Relaxed structures from a DFT study of an adlayer of MeCp on Ir(211)

They can include metastable forms and reference structures, such as a clean host or a free molecule. Learned potentials proposed many of the starting structures, and made any amorphous part.

A slab (C6H7Ir72), relaxed in rev-vdW-DF2 with the first 36 atoms held:
85
Lattice="10.5678 0 0 -2.1136 10.3543 0 0 0 27.5" pbc="T T F"
Ir 9.511 0.863 6
Ir 7.397 2.589 6
Ir 5.284 4.314 6
Ir 3.17 6.04 6
Ir 1.057 7.766 6
Ir -1.057 9.492 6
Ir 3.523 0 6.788
Ir 1.409 1.726 6.788
Ir -0.705 3.451 6.788
Ir 7.75 5.177 6.788
Ir 5.636 6.903 6.788
Ir 3.523 8.629 6.788
Ir 5.988 0.863 7.575
Ir 3.875 2.589 7.575
Ir 1.761 4.314 7.575
Ir -0.352 6.04 7.575
Ir 8.102 7.766 7.575
Ir 5.988 9.492 7.575
Ir 0 0 8.363
Ir 8.454 1.726 8.363
Ir 6.341 3.451 8.363
Ir 4.227 5.177 8.363
Ir 2.114 6.903 8.363
Ir 0 8.629 8.363
Ir 2.466 0.863 9.151
Ir 0.352 2.589 9.151
Ir 8.806 4.314 9.151
Ir 6.693 6.04 9.151
Ir 4.579 7.766 9.151
Ir 2.466 9.492 9.151
Ir 7.045 0 9.938
Ir 4.932 1.726 9.938
Ir 2.818 3.451 9.938
Ir 0.705 5.177 9.938
Ir -1.409 6.903 9.938
Ir 7.045 8.629 9.938
Ir 9.495 0.844 10.726
Ir 7.382 2.57 10.72
Ir 5.27 4.298 10.722
Ir 3.16 6.027 10.72
Ir 1.044 7.749 10.722
Ir -1.071 9.473 10.72
Ir 1.391 1.706 11.449
Ir 9.848 3.43 11.448
Ir 7.727 5.159 11.453
Ir 5.608 6.888 11.482
Ir 3.514 8.598 11.481
Ir 1.396 10.329 11.453
Ir 6.013 0.854 12.275
Ir 3.884 2.59 12.253
Ir 1.769 4.323 12.254
Ir -0.353 6.049 12.253
Ir 8.09 7.788 12.273
Ir 5.99 9.495 12.278
Ir -0.001 0.011 13.14
Ir 8.466 1.726 13.141
Ir 6.346 3.438 13.15
Ir 4.224 5.173 13.142
Ir 2.111 6.899 13.142
Ir -0.014 8.63 13.15
Ir 2.445 0.85 13.776
Ir 0.344 2.579 13.771
Ir 8.799 4.29 13.775
Ir 6.709 5.986 13.76
Ir 2.41 9.495 13.759
Ir 4.55 7.727 13.898
Ir 4.841 1.685 14.494
Ir 2.755 3.378 14.501
Ir 0.646 5.101 14.501
Ir 9.137 6.806 14.493
Ir 7.02 8.536 14.546
Ir 4.845 10.316 14.55
C 4.691 7.883 16.089
C 6.161 7.825 16.385
C 4.32 9.306 16.381
H 4.048 7.084 16.48
C 5.513 10.072 16.636
C 6.671 9.15 16.657
H 3.327 9.577 16.74
H 6.636 6.913 16.751
H 10.487 0.066 17.014
H 7.655 0.684 17.142
H 8.682 8.69 17.291
C 7.933 9.487 17.395
H 7.716 9.629 18.469

A slab (C6H7Ir72), relaxed in rev-vdW-DF2 with the first 36 atoms held:
85
Lattice="10.5678 0 0 -2.1136 10.3543 0 0 0 27.5" pbc="T T F"
Ir 9.511 0.863 6
Ir 7.397 2.589 6
Ir 5.284 4.314 6
Ir 3.17 6.04 6
Ir 1.057 7.766 6
Ir -1.057 9.492 6
Ir 3.523 0 6.788
Ir 1.409 1.726 6.788
Ir -0.705 3.451 6.788
Ir 7.75 5.177 6.788
Ir 5.636 6.903 6.788
Ir 3.523 8.629 6.788
Ir 5.988 0.863 7.575
Ir 3.875 2.589 7.575
Ir 1.761 4.314 7.575
Ir -0.352 6.04 7.575
Ir 8.102 7.766 7.575
Ir 5.988 9.492 7.575
Ir 0 0 8.363
Ir 8.454 1.726 8.363
Ir 6.341 3.451 8.363
Ir 4.227 5.177 8.363
Ir 2.114 6.903 8.363
Ir 0 8.629 8.363
Ir 2.466 0.863 9.151
Ir 0.352 2.589 9.151
Ir 8.806 4.314 9.151
Ir 6.693 6.04 9.151
Ir 4.579 7.766 9.151
Ir 2.466 9.492 9.151
Ir 7.045 0 9.938
Ir 4.932 1.726 9.938
Ir 2.818 3.451 9.938
Ir 0.705 5.177 9.938
Ir -1.409 6.903 9.938
Ir 7.045 8.629 9.938
Ir 9.498 0.844 10.714
Ir 7.384 2.572 10.72
Ir 5.268 4.297 10.714
Ir 3.158 6.016 10.714
Ir 1.04 7.745 10.722
Ir -1.078 9.475 10.714
Ir 1.389 1.707 11.454
Ir 9.846 3.431 11.456
Ir 7.733 5.156 11.456
Ir 5.621 6.879 11.454
Ir 3.504 8.604 11.456
Ir 1.388 10.331 11.456
Ir 5.996 0.872 12.249
Ir 3.875 2.599 12.254
Ir 1.745 4.335 12.283
Ir -0.348 6.045 12.295
Ir 8.126 7.755 12.283
Ir 5.999 9.493 12.254
Ir 0.005 0.005 13.148
Ir 8.458 1.72 13.148
Ir 6.335 3.454 13.147
Ir 4.231 5.183 13.148
Ir 2.124 6.901 13.104
Ir -0.004 8.638 13.104
Ir 2.462 0.847 13.778
Ir 0.352 2.57 13.774
Ir 8.774 4.274 13.751
Ir 6.674 6.036 13.774
Ir 4.564 7.759 13.778
Ir 2.459 9.484 13.787
Ir 4.873 1.66 14.498
Ir 2.786 3.36 14.498
Ir 6.962 8.579 14.498
Ir 4.879 10.284 14.499
Ir 0.682 5.112 14.592
Ir 9.097 6.866 14.593
H 1.815 8.688 15.795
C -0.234 4.999 16.558
C 9.171 5.936 16.558
C 0.965 5.807 16.655
C 0.576 7.195 16.686
C -0.864 7.279 16.66
C 1.492 8.332 16.821
H -0.316 3.976 16.923
H 8.187 5.638 16.917
H 1.938 5.465 17.008
H -1.405 8.156 17.016
H 2.424 8.063 17.337
H 1.018 9.204 17.293

A slab (C6H7Ir72), relaxed in rev-vdW-DF2 with the first 36 atoms held:
85
Lattice="10.5678 0 0 -2.1136 10.3543 0 0 0 27.5" pbc="T T F"
Ir 9.511 0.863 6
Ir 7.397 2.589 6
Ir 5.284 4.314 6
Ir 3.17 6.04 6
Ir 1.057 7.766 6
Ir -1.057 9.492 6
Ir 3.523 0 6.788
Ir 1.409 1.726 6.788
Ir -0.705 3.451 6.788
Ir 7.75 5.177 6.788
Ir 5.636 6.903 6.788
Ir 3.523 8.629 6.788
Ir 5.988 0.863 7.575
Ir 3.875 2.589 7.575
Ir 1.761 4.314 7.575
Ir -0.352 6.04 7.575
Ir 8.102 7.766 7.575
Ir 5.988 9.492 7.575
Ir 0 0 8.363
Ir 8.454 1.726 8.363
Ir 6.341 3.451 8.363
Ir 4.227 5.177 8.363
Ir 2.114 6.903 8.363
Ir 0 8.629 8.363
Ir 2.466 0.863 9.151
Ir 0.352 2.589 9.151
Ir 8.806 4.314 9.151
Ir 6.693 6.04 9.151
Ir 4.579 7.766 9.151
Ir 2.466 9.492 9.151
Ir 7.045 0 9.938
Ir 4.932 1.726 9.938
Ir 2.818 3.451 9.938
Ir 0.705 5.177 9.938
Ir -1.409 6.903 9.938
Ir 7.045 8.629 9.938
Ir 9.497 0.847 10.72
Ir 7.383 2.57 10.72
Ir 5.268 4.294 10.728
Ir 3.155 6.022 10.72
Ir 1.044 7.749 10.72
Ir -1.068 9.478 10.72
Ir 7.732 5.158 11.448
Ir 5.621 6.882 11.448
Ir 1.401 1.695 11.482
Ir 9.851 3.426 11.453
Ir 3.5 8.611 11.453
Ir 1.381 10.34 11.482
Ir 5.976 0.886 12.274
Ir 3.876 2.59 12.28
Ir 1.787 4.307 12.274
Ir -0.342 6.042 12.253
Ir 8.11 7.775 12.253
Ir 5.988 9.501 12.253
Ir 6.34 3.463 13.141
Ir 4.238 5.179 13.141
Ir -0.003 8.625 13.138
Ir 8.452 10.351 13.138
Ir 8.442 1.728 13.15
Ir 2.119 6.891 13.15
Ir 0.299 2.592 13.759
Ir 8.786 4.301 13.775
Ir 6.685 6.03 13.77
Ir 4.571 7.743 13.775
Ir 2.48 9.44 13.759
Ir 2.434 0.824 13.905
Ir 4.911 1.631 14.55
Ir 2.73 3.412 14.55
Ir 0.614 5.138 14.494
Ir 9.096 6.829 14.5
Ir 6.986 8.552 14.5
Ir 4.911 10.258 14.494
C 2.55 0.966 16.118
C 4.035 0.917 16.377
C 2.206 2.411 16.377
H 0.633 0.022 16.506
H -0.107 9.253 16.503
C 4.541 2.24 16.64
C 3.4 3.171 16.641
H 4.503 0.002 16.746
H 1.216 2.685 16.747
C -0.423 10.268 16.787
H 5.484 2.463 17.141
H 3.431 4.139 17.142
H 1.773 0.011 17.886

A slab (C6H7Ir72), relaxed in rev-vdW-DF2 with the first 36 atoms held:
85
Lattice="10.5678 0 0 -2.1136 10.3543 0 0 0 27.5" pbc="T T F"
Ir 9.511 0.863 6
Ir 7.397 2.589 6
Ir 5.284 4.314 6
Ir 3.17 6.04 6
Ir 1.057 7.766 6
Ir -1.057 9.492 6
Ir 3.523 0 6.788
Ir 1.409 1.726 6.788
Ir -0.705 3.451 6.788
Ir 7.75 5.177 6.788
Ir 5.636 6.903 6.788
Ir 3.523 8.629 6.788
Ir 5.988 0.863 7.575
Ir 3.875 2.589 7.575
Ir 1.761 4.314 7.575
Ir -0.352 6.04 7.575
Ir 8.102 7.766 7.575
Ir 5.988 9.492 7.575
Ir 0 0 8.363
Ir 8.454 1.726 8.363
Ir 6.341 3.451 8.363
Ir 4.227 5.177 8.363
Ir 2.114 6.903 8.363
Ir 0 8.629 8.363
Ir 2.466 0.863 9.151
Ir 0.352 2.589 9.151
Ir 8.806 4.314 9.151
Ir 6.693 6.04 9.151
Ir 4.579 7.766 9.151
Ir 2.466 9.492 9.151
Ir 7.045 0 9.938
Ir 4.932 1.726 9.938
Ir 2.818 3.451 9.938
Ir 0.705 5.177 9.938
Ir -1.409 6.903 9.938
Ir 7.045 8.629 9.938
Ir 9.498 0.841 10.718
Ir 7.38 2.567 10.72
Ir 5.265 4.297 10.718
Ir 3.157 6.021 10.716
Ir 1.043 7.749 10.719
Ir -1.072 9.474 10.716
Ir 1.392 1.701 11.453
Ir 9.846 3.427 11.453
Ir 7.729 5.155 11.453
Ir 5.616 6.881 11.453
Ir 3.507 8.607 11.457
Ir 1.391 10.335 11.457
Ir -0.345 6.048 12.25
Ir 5.991 0.865 12.281
Ir 3.899 2.577 12.288
Ir 1.772 4.315 12.255
Ir 8.101 7.777 12.255
Ir 5.972 9.512 12.288
Ir 10.566 0 13.148
Ir 8.461 1.732 13.119
Ir 6.346 3.46 13.119
Ir 4.228 5.175 13.148
Ir 2.116 6.899 13.151
Ir -0.003 8.63 13.151
Ir 2.438 0.857 13.776
Ir 0.335 2.577 13.777
Ir 8.8 4.306 13.771
Ir 6.686 6.021 13.777
Ir 4.579 7.738 13.776
Ir 2.431 9.448 13.752
Ir 2.728 3.403 14.498
Ir 0.644 5.105 14.5
Ir 9.101 6.829 14.5
Ir 7.016 8.53 14.498
Ir 4.896 1.699 14.568
Ir 4.914 10.313 14.569
C 7.21 1.184 16.365
C 6.053 2.119 16.366
H 8.236 1.522 16.516
H 6.168 3.192 16.523
C 4.88 1.347 16.73
C 4.591 10.231 16.736
H 2.631 8.238 16.885
H 1.238 9.36 16.876
C 3.161 10.323 16.872
H 3.954 1.74 17.148
H 5.172 9.407 17.15
C 2.259 9.206 17.251
H 2.205 9.148 18.354

A slab (C6H7Ir72), relaxed in rev-vdW-DF2 with the first 36 atoms held:
85
Lattice="10.5678 0 0 -2.1136 10.3543 0 0 0 27.5" pbc="T T F"
Ir 9.511 0.863 6
Ir 7.397 2.589 6
Ir 5.284 4.314 6
Ir 3.17 6.04 6
Ir 1.057 7.766 6
Ir -1.057 9.492 6
Ir 3.523 0 6.788
Ir 1.409 1.726 6.788
Ir -0.705 3.451 6.788
Ir 7.75 5.177 6.788
Ir 5.636 6.903 6.788
Ir 3.523 8.629 6.788
Ir 5.988 0.863 7.575
Ir 3.875 2.589 7.575
Ir 1.761 4.314 7.575
Ir -0.352 6.04 7.575
Ir 8.102 7.766 7.575
Ir 5.988 9.492 7.575
Ir 0 0 8.363
Ir 8.454 1.726 8.363
Ir 6.341 3.451 8.363
Ir 4.227 5.177 8.363
Ir 2.114 6.903 8.363
Ir 0 8.629 8.363
Ir 2.466 0.863 9.151
Ir 0.352 2.589 9.151
Ir 8.806 4.314 9.151
Ir 6.693 6.04 9.151
Ir 4.579 7.766 9.151
Ir 2.466 9.492 9.151
Ir 7.045 0 9.938
Ir 4.932 1.726 9.938
Ir 2.818 3.451 9.938
Ir 0.705 5.177 9.938
Ir -1.409 6.903 9.938
Ir 7.045 8.629 9.938
Ir 9.501 0.849 10.72
Ir 7.384 2.572 10.722
Ir 5.27 4.296 10.719
Ir 3.154 6.02 10.727
Ir 1.041 7.748 10.721
Ir -1.07 9.475 10.722
Ir 5.618 6.884 11.447
Ir 3.507 8.607 11.449
Ir 1.381 1.711 11.481
Ir 9.855 3.421 11.48
Ir 7.737 5.152 11.451
Ir 1.386 10.337 11.453
Ir 5.988 0.873 12.252
Ir 3.862 2.611 12.273
Ir 1.762 4.316 12.279
Ir -0.324 6.031 12.275
Ir 8.112 7.767 12.253
Ir 5.996 9.501 12.254
Ir 8.451 1.721 13.141
Ir 6.325 3.454 13.149
Ir 4.226 5.189 13.141
Ir 2.122 6.903 13.143
Ir 0.005 8.616 13.15
Ir 8.451 10.351 13.142
Ir 2.481 0.811 13.759
Ir 8.751 4.318 13.754
Ir 6.672 6.028 13.772
Ir 4.572 7.756 13.77
Ir 2.458 9.468 13.775
Ir 0.32 2.552 13.9
Ir 4.911 1.629 14.492
Ir 2.798 3.363 14.547
Ir 9.069 6.864 14.492
Ir 6.982 8.556 14.501
Ir 4.873 10.278 14.5
Ir 0.609 5.132 14.563
C 0.466 2.71 16.092
C 1.935 2.64 16.38
C 0.082 4.132 16.418
H -0.177 1.909 16.481
H 8.491 3.969 16.515
C 2.437 3.966 16.639
C 1.29 4.89 16.646
H 2.408 1.724 16.735
H 3.38 4.197 17.135
C 9.328 4.419 17.074
H 9.138 5.5 17.157
H 1.321 5.854 17.158
H 9.327 3.985 18.091

A slab (C12H14Ir72), relaxed in rev-vdW-DF2 with the first 36 atoms held:
98
Lattice="10.5678 0 0 -2.1136 10.3543 0 0 0 27.5" pbc="T T F"
Ir 9.511 0.863 6
Ir 7.397 2.589 6
Ir 5.284 4.314 6
Ir 3.17 6.04 6
Ir 1.057 7.766 6
Ir -1.057 9.492 6
Ir 3.523 0 6.788
Ir 1.409 1.726 6.788
Ir -0.705 3.451 6.788
Ir 7.75 5.177 6.788
Ir 5.636 6.903 6.788
Ir 3.523 8.629 6.788
Ir 5.988 0.863 7.575
Ir 3.875 2.589 7.575
Ir 1.761 4.314 7.575
Ir -0.352 6.04 7.575
Ir 8.102 7.766 7.575
Ir 5.988 9.492 7.575
Ir 0 0 8.363
Ir 8.454 1.726 8.363
Ir 6.341 3.451 8.363
Ir 4.227 5.177 8.363
Ir 2.114 6.903 8.363
Ir 0 8.629 8.363
Ir 2.466 0.863 9.151
Ir 0.352 2.589 9.151
Ir 8.806 4.314 9.151
Ir 6.693 6.04 9.151
Ir 4.579 7.766 9.151
Ir 2.466 9.492 9.151
Ir 7.045 0 9.938
Ir 4.932 1.726 9.938
Ir 2.818 3.451 9.938
Ir 0.705 5.177 9.938
Ir -1.409 6.903 9.938
Ir 7.045 8.629 9.938
Ir 9.498 0.848 10.728
Ir 7.384 2.572 10.723
Ir 5.271 4.298 10.722
Ir 3.158 6.025 10.728
Ir 1.043 7.749 10.723
Ir -1.069 9.475 10.722
Ir 1.384 1.72 11.475
Ir 9.863 3.426 11.472
Ir 7.736 5.16 11.45
Ir 5.611 6.897 11.475
Ir 3.522 8.604 11.472
Ir 1.395 10.337 11.45
Ir 6.01 0.854 12.271
Ir 3.867 2.607 12.27
Ir 1.766 4.319 12.28
Ir -0.331 6.031 12.271
Ir 8.094 7.785 12.271
Ir 5.993 9.496 12.28
Ir 0 0.008 13.13
Ir 8.464 1.728 13.131
Ir 4.227 5.185 13.13
Ir 2.124 6.905 13.131
Ir 6.333 3.444 13.153
Ir -0.007 8.621 13.153
Ir 2.472 0.811 13.755
Ir 8.759 4.305 13.756
Ir 6.699 5.988 13.755
Ir 2.418 9.482 13.756
Ir 0.315 2.557 13.906
Ir 4.542 7.734 13.906
Ir 4.88 1.661 14.487
Ir 9.108 6.838 14.487
Ir 2.792 3.355 14.551
Ir 0.628 5.149 14.554
Ir 7.019 8.532 14.551
Ir 4.855 10.327 14.554
C 0.444 2.733 16.09
C 4.67 7.91 16.09
C 1.91 2.628 16.378
C 0.12 4.168 16.389
C 6.138 7.806 16.378
C 4.346 9.345 16.389
H -0.226 1.964 16.493
H 4.001 7.141 16.493
C 1.34 4.894 16.637
C 5.566 10.07 16.638
H 2.362 1.696 16.724
C 2.467 3.931 16.659
H 6.59 6.874 16.725
C 6.694 9.109 16.659
H -0.859 4.467 16.765
H 3.366 9.643 16.764
H 7.736 0.68 17.148
H 4.257 5.075 17.055
H 1.398 5.857 17.147
H -2.085 10.253 17.056
H 4.417 3.333 17.349
H 8.644 8.512 17.349
C 3.729 4.186 17.432
C 7.955 9.364 17.433
H 3.499 4.353 18.5
H 7.726 9.53 18.501

A slab (C12H14Ir72), relaxed in rev-vdW-DF2 with the first 36 atoms held:
98
Lattice="10.5678 0 0 -2.1136 10.3543 0 0 0 27.5" pbc="T T F"
Ir 9.511 0.863 6
Ir 7.397 2.589 6
Ir 5.284 4.314 6
Ir 3.17 6.04 6
Ir 1.057 7.766 6
Ir -1.057 9.492 6
Ir 3.523 0 6.788
Ir 1.409 1.726 6.788
Ir -0.705 3.451 6.788
Ir 7.75 5.177 6.788
Ir 5.636 6.903 6.788
Ir 3.523 8.629 6.788
Ir 5.988 0.863 7.575
Ir 3.875 2.589 7.575
Ir 1.761 4.314 7.575
Ir -0.352 6.04 7.575
Ir 8.102 7.766 7.575
Ir 5.988 9.492 7.575
Ir 0 0 8.363
Ir 8.454 1.726 8.363
Ir 6.341 3.451 8.363
Ir 4.227 5.177 8.363
Ir 2.114 6.903 8.363
Ir 0 8.629 8.363
Ir 2.466 0.863 9.151
Ir 0.352 2.589 9.151
Ir 8.806 4.314 9.151
Ir 6.693 6.04 9.151
Ir 4.579 7.766 9.151
Ir 2.466 9.492 9.151
Ir 7.045 0 9.938
Ir 4.932 1.726 9.938
Ir 2.818 3.451 9.938
Ir 0.705 5.177 9.938
Ir -1.409 6.903 9.938
Ir 7.045 8.629 9.938
Ir 9.497 0.846 10.724
Ir 7.381 2.573 10.722
Ir 5.271 4.295 10.718
Ir 3.155 6.021 10.727
Ir 1.04 7.75 10.717
Ir -1.07 9.473 10.722
Ir 7.738 5.156 11.45
Ir 3.512 8.614 11.448
Ir 1.391 10.338 11.448
Ir 1.383 1.716 11.478
Ir 9.858 3.424 11.479
Ir 5.625 6.889 11.45
Ir 6.006 0.855 12.28
Ir 3.864 2.61 12.273
Ir 1.763 4.316 12.277
Ir -0.334 6.035 12.27
Ir 8.09 7.782 12.28
Ir 5.993 9.498 12.283
Ir 0.003 0.003 13.118
Ir 8.457 1.731 13.119
Ir 4.231 5.185 13.141
Ir 2.122 6.911 13.138
Ir 6.331 3.454 13.151
Ir 0.004 8.618 13.15
Ir 4.548 7.728 13.747
Ir 2.473 0.815 13.753
Ir 8.758 4.313 13.759
Ir 6.682 6.014 13.771
Ir 2.442 9.476 13.768
Ir 0.328 2.554 13.912
Ir 4.884 1.656 14.49
Ir 0.627 5.151 14.545
Ir 9.098 6.841 14.49
Ir 2.804 3.359 14.563
Ir 7.024 8.585 14.569
Ir 4.892 10.324 14.569
C 0.477 2.752 16.101
C 8.126 0.345 16.397
C 1.95 2.671 16.421
C 0.108 4.178 16.383
C 7.164 9.757 16.398
H -0.163 1.972 16.531
H 2.247 0.526 16.553
H 8.232 1.415 16.579
C 2.445 4.012 16.639
C 1.304 4.944 16.633
H 8.19 10.074 16.584
H -0.884 4.454 16.743
C 6.642 8.446 16.734
C 4.831 9.928 16.736
H 4.662 6.473 16.811
H 3.283 7.608 16.828
C 5.214 8.548 16.867
C 2.502 1.449 17.102
H 1.331 5.914 17.132
H 7.215 7.608 17.129
H 3.896 10.323 17.131
H 3.6 1.495 17.181
H 3.382 4.235 17.153
C 4.298 7.429 17.214
H 2.08 1.373 18.122
H 4.232 7.332 18.314

A slab (C12H14Ir72), relaxed in rev-vdW-DF2 with the first 36 atoms held:
98
Lattice="10.5678 0 0 -2.1136 10.3543 0 0 0 27.5" pbc="T T F"
Ir 9.511 0.863 6
Ir 7.397 2.589 6
Ir 5.284 4.314 6
Ir 3.17 6.04 6
Ir 1.057 7.766 6
Ir -1.057 9.492 6
Ir 3.523 0 6.788
Ir 1.409 1.726 6.788
Ir -0.705 3.451 6.788
Ir 7.75 5.177 6.788
Ir 5.636 6.903 6.788
Ir 3.523 8.629 6.788
Ir 5.988 0.863 7.575
Ir 3.875 2.589 7.575
Ir 1.761 4.314 7.575
Ir -0.352 6.04 7.575
Ir 8.102 7.766 7.575
Ir 5.988 9.492 7.575
Ir 0 0 8.363
Ir 8.454 1.726 8.363
Ir 6.341 3.451 8.363
Ir 4.227 5.177 8.363
Ir 2.114 6.903 8.363
Ir 0 8.629 8.363
Ir 2.466 0.863 9.151
Ir 0.352 2.589 9.151
Ir 8.806 4.314 9.151
Ir 6.693 6.04 9.151
Ir 4.579 7.766 9.151
Ir 2.466 9.492 9.151
Ir 7.045 0 9.938
Ir 4.932 1.726 9.938
Ir 2.818 3.451 9.938
Ir 0.705 5.177 9.938
Ir -1.409 6.903 9.938
Ir 7.045 8.629 9.938
Ir 9.498 0.849 10.728
Ir 7.384 2.571 10.723
Ir 5.271 4.297 10.723
Ir 3.158 6.024 10.728
Ir 1.043 7.75 10.721
Ir -1.07 9.475 10.723
Ir 1.396 10.338 11.448
Ir 1.383 1.721 11.474
Ir 9.863 3.425 11.474
Ir 7.736 5.159 11.45
Ir 5.611 6.897 11.473
Ir 3.522 8.603 11.47
Ir 6.011 0.855 12.272
Ir 3.862 2.611 12.271
Ir 1.763 4.317 12.279
Ir -0.334 6.034 12.268
Ir 8.092 7.786 12.271
Ir 5.992 9.497 12.281
Ir -0.001 0.009 13.132
Ir 8.466 1.727 13.134
Ir 4.227 5.184 13.129
Ir 2.121 6.907 13.127
Ir 6.335 3.443 13.153
Ir -0.007 8.621 13.152
Ir 2.468 0.815 13.751
Ir 8.76 4.306 13.755
Ir 6.698 5.987 13.753
Ir 2.416 9.486 13.752
Ir 0.325 2.553 13.918
Ir 4.543 7.731 13.895
Ir 4.883 1.664 14.486
Ir 0.628 5.152 14.545
Ir 9.105 6.84 14.486
Ir 2.802 3.359 14.564
Ir 7.015 8.529 14.555
Ir 4.849 10.318 14.559
C 0.476 2.759 16.107
C 4.651 7.874 16.075
C 1.949 2.675 16.425
C 0.111 4.187 16.387
C 6.117 7.779 16.37
C 4.315 9.306 16.38
H -0.18 1.98 16.517
H 3.989 7.091 16.466
H 2.264 0.533 16.553
C 2.447 4.016 16.638
C 1.309 4.951 16.633
C 5.527 10.037 16.648
H -0.88 4.465 16.746
H 6.572 6.848 16.712
C 6.66 9.082 16.67
H 3.329 9.596 16.744
C 2.515 1.456 17.101
H 3.387 4.239 17.148
H 1.342 5.923 17.127
H 8.406 10.261 17.133
H 7.688 0.641 17.169
H 3.612 1.515 17.176
H 8.622 8.514 17.356
C 7.905 9.341 17.465
H 2.099 1.373 18.123
H 7.659 9.457 18.537

A slab (C12H14Ir72), relaxed in rev-vdW-DF2 with the first 36 atoms held:
98
Lattice="10.5678 0 0 -2.1136 10.3543 0 0 0 27.5" pbc="T T F"
Ir 9.511 0.863 6
Ir 7.397 2.589 6
Ir 5.284 4.314 6
Ir 3.17 6.04 6
Ir 1.057 7.766 6
Ir -1.057 9.492 6
Ir 3.523 0 6.788
Ir 1.409 1.726 6.788
Ir -0.705 3.451 6.788
Ir 7.75 5.177 6.788
Ir 5.636 6.903 6.788
Ir 3.523 8.629 6.788
Ir 5.988 0.863 7.575
Ir 3.875 2.589 7.575
Ir 1.761 4.314 7.575
Ir -0.352 6.04 7.575
Ir 8.102 7.766 7.575
Ir 5.988 9.492 7.575
Ir 0 0 8.363
Ir 8.454 1.726 8.363
Ir 6.341 3.451 8.363
Ir 4.227 5.177 8.363
Ir 2.114 6.903 8.363
Ir 0 8.629 8.363
Ir 2.466 0.863 9.151
Ir 0.352 2.589 9.151
Ir 8.806 4.314 9.151
Ir 6.693 6.04 9.151
Ir 4.579 7.766 9.151
Ir 2.466 9.492 9.151
Ir 7.045 0 9.938
Ir 4.932 1.726 9.938
Ir 2.818 3.451 9.938
Ir 0.705 5.177 9.938
Ir -1.409 6.903 9.938
Ir 7.045 8.629 9.938
Ir 9.498 0.846 10.722
Ir 7.385 2.573 10.728
Ir 5.27 4.297 10.723
Ir 3.157 6.023 10.722
Ir 1.044 7.75 10.729
Ir -1.071 9.476 10.722
Ir 5.622 6.886 11.448
Ir 1.395 1.709 11.451
Ir 9.838 3.445 11.475
Ir 7.75 5.151 11.472
Ir 3.497 8.624 11.472
Ir 1.408 10.329 11.473
Ir 5.993 0.867 12.28
Ir 3.898 2.58 12.273
Ir 1.752 4.332 12.27
Ir -0.349 6.043 12.279
Ir 8.126 7.758 12.269
Ir 5.98 9.51 12.269
Ir 8.454 1.735 13.131
Ir 6.351 3.452 13.132
Ir 2.114 6.912 13.128
Ir 0.007 8.63 13.131
Ir 4.22 5.169 13.152
Ir 8.448 10.349 13.152
Ir 6.645 6.031 13.749
Ir 2.417 0.856 13.756
Ir 0.356 2.541 13.756
Ir 4.585 7.714 13.751
Ir 8.772 4.283 13.913
Ir 2.432 9.456 13.9
Ir 2.768 3.388 14.488
Ir 0.689 5.092 14.55
Ir 6.994 8.567 14.484
Ir 4.852 1.691 14.558
Ir 9.07 6.87 14.563
Ir 4.906 10.257 14.552
C 8.922 4.473 16.099
C 2.559 9.608 16.083
C 4.336 0.685 16.385
C -0.176 4.386 16.384
C 8.557 5.901 16.42
C 4.027 9.516 16.374
H 8.267 3.691 16.506
H 1.9 8.824 16.479
C 5.549 1.42 16.644
C 0.344 5.707 16.638
H 6.4 5.748 16.552
C -0.792 6.646 16.641
C 6.684 0.468 16.663
H 0.287 3.465 16.739
H 4.483 8.586 16.72
H 3.352 0.976 16.754
H 8.467 1.623 17.067
H 1.288 5.922 17.139
C 7.246 6.201 17.095
H 5.596 2.38 17.161
H 7.065 7.285 17.162
H -0.753 7.61 17.153
C 7.94 0.733 17.442
H 6.521 10.238 17.365
H 7.258 5.785 18.12
H 7.703 0.9 18.508
